Relaxed crystal structures

Y6RuI10 (P-1), relaxed in r2SCAN+rVV10:
{"group": "P-1", "cell": {"a": 7.631, "b": 9.529, "c": 9.551, "alpha": 107.55, "beta": 97.13, "gamma": 105.23}, "sites": [["Y", "2i", 0.0291, 0.7159, 0.9156], ["Y", "2i", 0.113, 0.0393, 0.7605], ["Y", "2i", 0.3622, 0.1309, 0.1723], ["Ru", "1a", 0, 0, 0], ["I", "2i", 0.0884, 0.3727, 0.8152], ["I", "2i", 0.2065, 0.7315, 0.6413], ["I", "2i", 0.2679, 0.09, 0.4668], ["I", "2i", 0.3623, 0.4622, 0.2773], ["I", "2i", 0.4525, 0.8111, 0.0942]]}

YPtI (R-3m), relaxed in r2SCAN+rVV10:
{"group": "R-3m", "cell": {"a": 4.063, "c": 36.765}, "sites": [["Y", "6c", 0, 0, 0.3958], ["Pt", "6c", 0, 0, 0.313], ["I", "6c", 0, 0, 0.1194]]}

YP12I3 (P-1), relaxed in r2SCAN+rVV10:
{"group": "P-1", "cell": {"a": 6.67, "b": 13.451, "c": 18.431, "alpha": 96.86, "beta": 89.69, "gamma": 90.03}, "sites": [["Y", "2i", -0.0019, 0.3393, 0.4989], ["Y", "2i", 0.5015, 0.8407, 0.501], ["I", "2i", 0.3357, 0.0172, 0.599], ["I", "2i", 0.8292, 0.5147, 0.5965], ["I", "2i", 0.3471, 0.3419, 0.5986], ["I", "2i", 0.3486, 0.6928, 0.6019], ["I", "2i", 0.8507, 0.843, 0.6001], ["I", "2i", 0.8493, 0.1877, 0.5973], ["P", "2i", 0.122, 0.0604, 0.2027], ["P", "2i", 0.1217, 0.3936, 0.2032], ["P", "2i", 0.1216, 0.7263, 0.2025], ["P", "2i", 0.6219, 0.0612, 0.2031], ["P", "2i", 0.6217, 0.3943, 0.2033], ["P", "2i", 0.6214, 0.7271, 0.2028], ["P", "2i", 0.372, 0.1701, 0.2033], ["P", "2i", 0.3718, 0.5032, 0.2037], ["P", "2i", 0.3716, 0.8361, 0.2037], ["P", "2i", 0.8724, 0.1699, 0.2033], ["P", "2i", 0.872, 0.5032, 0.204], ["P", "2i", 0.872, 0.8358, 0.2037], ["P", "2i", 0.1238, 0.318, 0.0878], ["P", "2i", 0.1235, 0.6507, 0.0873], ["P", "2i", 0.1237, 0.9842, 0.0876], ["P", "2i", 0.6237, 0.3177, 0.088], ["P", "2i", 0.6235, 0.6505, 0.0876], ["P", "2i", 0.6236, 0.984, 0.088], ["P", "2i", 0.3735, 0.2086, 0.0881], ["P", "2i", 0.3733, 0.5415, 0.0882], ["P", "2i", 0.3735, 0.875, 0.0884], ["P", "2i", 0.8737, 0.2087, 0.0881], ["P", "2i", 0.8734, 0.5416, 0.0884], ["P", "2i", 0.8735, 0.8751, 0.0885]]}

YP8I3 (P-1), relaxed in r2SCAN+rVV10:
{"group": "P-1", "cell": {"a": 7.877, "b": 7.876, "c": 24.987, "alpha": 90.55, "beta": 99.59, "gamma": 65.62}, "sites": [["Y", "2i", 0.4065, 0.5263, 0.3639], ["Y", "2i", 0.7525, 0.8725, 0.3634], ["I", "2i", 0.7407, 0.5674, 0.4354], ["I", "2i", 0.1347, 0.82, 0.4302], ["I", "2i", 0.4856, 0.1676, 0.4295], ["I", "2i", 0.4198, 0.8299, 0.2922], ["I", "2i", 0.023, 0.5801, 0.297], ["I", "2i", 0.6715, 0.231, 0.2969], ["P", "2i", 0.1173, 0.0676, 0.1512], ["P", "2i", 0.3674, 0.3169, 0.1514], ["P", "2i", 0.6177, 0.5679, 0.1528], ["P", "2i", 0.8679, 0.8175, 0.1512], ["P", "2i", 1.0715, 0.3635, 0.1516], ["P", "2i", 0.321, 0.6131, 0.1523], ["P", "2i", 0.5721, 0.8645, 0.152], ["P", "2i", 0.8216, 0.1134, 0.1515], ["P", "2i", 0.1429, 0.0075, 0.0643], ["P", "2i", 0.3918, 0.2584, 0.0644], ["P", "2i", 0.6412, 0.5098, 0.0656], ["P", "2i", 0.8924, 0.7586, 0.0642], ["P", "2i", 0.9373, 0.4626, 0.0647], ["P", "2i", 0.1897, 0.711, 0.0651], ["P", "2i", 0.4395, 0.9615, 0.0649], ["P", "2i", 0.6878, 0.2135, 0.0647]]}

YP12I3 (P-1), relaxed in r2SCAN+rVV10:
{"group": "P-1", "cell": {"a": 9.94, "b": 4.36, "c": 18.285, "alpha": 89.71, "beta": 90.31, "gamma": 90.01}, "sites": [["Y", "2i", 0.2501, 0.2525, 0.5001], ["I", "2i", 0.2488, 0.756, 0.3831], ["I", "2i", 0.5657, 0.2501, 0.4194], ["I", "2i", 0.9326, 0.25, 0.4194], ["P", "2i", 0.0858, 0.0789, 0.2036], ["P", "2i", 0.4182, 0.0788, 0.2037], ["P", "2i", 0.752, 0.0811, 0.2055], ["P", "2i", 0.252, 0.4146, 0.2017], ["P", "2i", 0.5846, 0.4161, 0.2044], ["P", "2i", 0.9195, 0.4162, 0.2044], ["P", "2i", 0.0836, 0.9177, 0.0872], ["P", "2i", 0.4182, 0.9178, 0.0874], ["P", "2i", 0.7509, 0.9187, 0.089], ["P", "2i", 0.2509, 0.5827, 0.0857], ["P", "2i", 0.5847, 0.5811, 0.088], ["P", "2i", 0.917, 0.5811, 0.088]]}

YP12I3 (Cmc21), relaxed in r2SCAN+rVV10:
{"group": "Cmc2_1", "cell": {"a": 9.939, "b": 36.569, "c": 4.361}, "sites": [["Y", "4a", 0, 0.2501, 0.2525], ["I", "4a", 0, 0.1916, 0.7543], ["I", "8b", 0.3166, 0.2097, 0.2508], ["P", "8b", 0.1663, 0.1019, 0.0722], ["P", "4a", 0.5, 0.1028, 0.0744], ["P", "4a", 0, 0.1009, 0.4078], ["P", "8b", 0.3326, 0.1021, 0.4095], ["P", "8b", 0.1674, 0.0437, 0.9087], ["P", "4a", 0.5, 0.0445, 0.9097], ["P", "4a", 0, 0.0429, 0.5737], ["P", "8b", 0.3339, 0.0439, 0.572]]}

YP12I3 (P-1), relaxed in r2SCAN+rVV10:
{"group": "P-1", "cell": {"a": 9.93, "b": 4.373, "c": 18.486, "alpha": 85.49, "beta": 94.55, "gamma": 89.99}, "sites": [["Y", "2i", 0.2499, 0.2525, 0.4999], ["I", "2i", 0.2329, 0.7923, 0.3836], ["I", "2i", 0.5547, 0.275, 0.42], ["I", "2i", 0.9218, 0.2751, 0.42], ["P", "2i", 0.0308, 0.1626, 0.2051], ["P", "2i", 0.3634, 0.1628, 0.2046], ["P", "2i", 0.6973, 0.1646, 0.2068], ["P", "2i", 0.1969, 0.4978, 0.2035], ["P", "2i", 0.5297, 0.4991, 0.2059], ["P", "2i", 0.8646, 0.4987, 0.206], ["P", "2i", 0.0127, 0.0351, 0.0894], ["P", "2i", 0.3472, 0.0348, 0.0889], ["P", "2i", 0.6802, 0.0358, 0.091], ["P", "2i", 0.1797, 0.7006, 0.088], ["P", "2i", 0.5141, 0.6987, 0.09], ["P", "2i", 0.8462, 0.6988, 0.0902]]}

YP12I3 (P-1), relaxed in r2SCAN+rVV10:
{"group": "P-1", "cell": {"a": 8.008, "b": 11.124, "c": 18.369, "alpha": 90.65, "beta": 96.84, "gamma": 91.67}, "sites": [["Y", "2i", 0.1247, 0.2804, 0.5162], ["Y", "2i", 0.6244, 0.2799, 0.5176], ["I", "2i", 0.3405, 0.2352, 0.3938], ["I", "2i", 0.838, 0.2309, 0.3956], ["I", "2i", 0.1004, 0.5391, 0.4115], ["I", "2i", 0.6017, 0.5418, 0.4107], ["I", "2i", 0.1065, 0.8832, 0.4043], ["I", "2i", 0.6104, 0.8905, 0.4099], ["P", "2i", 0.168, 0.9923, 0.2042], ["P", "2i", 0.1687, 0.4904, 0.2042], ["P", "2i", 0.501, 0.8246, 0.205], ["P", "2i", 0.5024, 0.3251, 0.2035], ["P", "2i", 0.8359, 0.6588, 0.2065], ["P", "2i", 0.834, 0.1578, 0.2018], ["P", "2i", 0.4431, 0.0179, 0.205], ["P", "2i", 0.4429, 0.5174, 0.2036], ["P", "2i", 0.7765, 0.8517, 0.2059], ["P", "2i", 0.7769, 0.351, 0.2029], ["P", "2i", 0.1112, 0.6837, 0.206], ["P", "2i", 0.1082, 0.1846, 0.2026], ["P", "2i", 0.0773, 0.9305, 0.089], ["P", "2i", 0.0788, 0.4323, 0.0881], ["P", "2i", 0.4114, 0.7656, 0.0891], ["P", "2i", 0.4118, 0.2644, 0.088], ["P", "2i", 0.7462, 0.5996, 0.0901], ["P", "2i", 0.7432, 0.0969, 0.0868], ["P", "2i", 0.4686, 0.0711, 0.0888], ["P", "2i", 0.4711, 0.573, 0.0884], ["P", "2i", 0.8026, 0.904, 0.0896], ["P", "2i", 0.8035, 0.4067, 0.0878], ["P", "2i", 0.1368, 0.738, 0.09], ["P", "2i", 0.1366, 0.2392, 0.0872]]}

YP12I3 (P21/m), relaxed in r2SCAN+rVV10:
{"group": "P2_1/m", "cell": {"a": 4.352, "b": 9.94, "c": 35.946, "beta": 93.25}, "sites": [["Y", "2e", 0.0433, 0.25, 0.0968], ["Y", "2e", 0.4554, 0.25, 0.9055], ["P", "2e", 0.1026, 0.25, 0.5446], ["P", "2e", 0.3693, 0.25, 0.3959], ["P", "2e", 0.5124, 0.25, 0.694], ["P", "2e", 0.5602, 0.25, 0.4554], ["P", "2e", 0.7045, 0.25, 0.7534], ["P", "2e", 0.8251, 0.25, 0.3077], ["P", "2e", 0.9627, 0.25, 0.2485], ["P", "2e", 0.9677, 0.25, 0.6041], ["P", "4f", 0.0323, 0.0833, 0.396], ["P", "4f", 0.0395, 0.0826, 0.7528], ["P", "4f", 0.1027, 0.5833, 0.5446], ["P", "4f", 0.1739, 0.0839, 0.6935], ["P", "4f", 0.2983, 0.0838, 0.2475], ["P", "4f", 0.3694, 0.5834, 0.3959], ["P", "4f", 0.4398, 0.0834, 0.5447], ["P", "4f", 0.4892, 0.0827, 0.3069], ["I", "2e", 0.5699, 0.25, 0.1565], ["I", "2e", 0.9841, 0.25, 0.9661], ["I", "4f", 0.0646, 0.5681, 0.1365], ["I", "4f", 0.4746, 0.5666, 0.9441]]}

YP12I3 (P-1), relaxed in r2SCAN+rVV10:
{"group": "P-1", "cell": {"a": 7.9, "b": 7.9, "c": 30.124, "alpha": 87.93, "beta": 95.28, "gamma": 66.28}, "sites": [["Y", "2i", 0.4357, 0.5324, 0.3885], ["Y", "2i", 0.7834, 0.8803, 0.3881], ["I", "2i", 0.751, 0.5745, 0.4474], ["I", "2i", 0.1512, 0.8221, 0.4427], ["I", "2i", 0.502, 0.17, 0.442], ["I", "2i", 0.4694, 0.8366, 0.3294], ["I", "2i", 0.0665, 0.5922, 0.3337], ["I", "2i", 0.7149, 0.2424, 0.3337], ["P", "2i", 0.9773, 0.0282, 0.0357], ["P", "2i", 0.2272, 0.2782, 0.0357], ["P", "2i", 0.4772, 0.5283, 0.0357], ["P", "2i", 0.7272, 0.7782, 0.0358], ["P", "2i", 0.9324, 0.323, 0.0357], ["P", "2i", 0.1825, 0.573, 0.0358], ["P", "2i", 0.4323, 0.8231, 0.0357], ["P", "2i", 0.6825, 0.0729, 0.0358], ["P", "2i", 0.2353, 0.0363, 0.1423], ["P", "2i", 0.4842, 0.2871, 0.1423], ["P", "2i", 0.7334, 0.5384, 0.1432], ["P", "2i", 0.9849, 0.7872, 0.1421], ["P", "2i", 0.7785, 0.2439, 0.1424], ["P", "2i", 1.028, 0.4929, 0.1425], ["P", "2i", 0.2802, 0.7415, 0.1427], ["P", "2i", 0.53, -0.0081, 0.1426], ["P", "2i", 0.1884, 0.0941, 0.2135], ["P", "2i", 0.4385, 0.3433, 0.2136], ["P", "2i", 0.6886, 0.5942, 0.2147], ["P", "2i", 0.9391, 0.8441, 0.2134], ["P", "2i", 0.8943, 0.1382, 0.2136], ["P", "2i", 0.1442, 0.3883, 0.2137], ["P", "2i", 0.3936, 0.6378, 0.2142], ["P", "2i", 0.6449, 0.8891, 0.214]]}
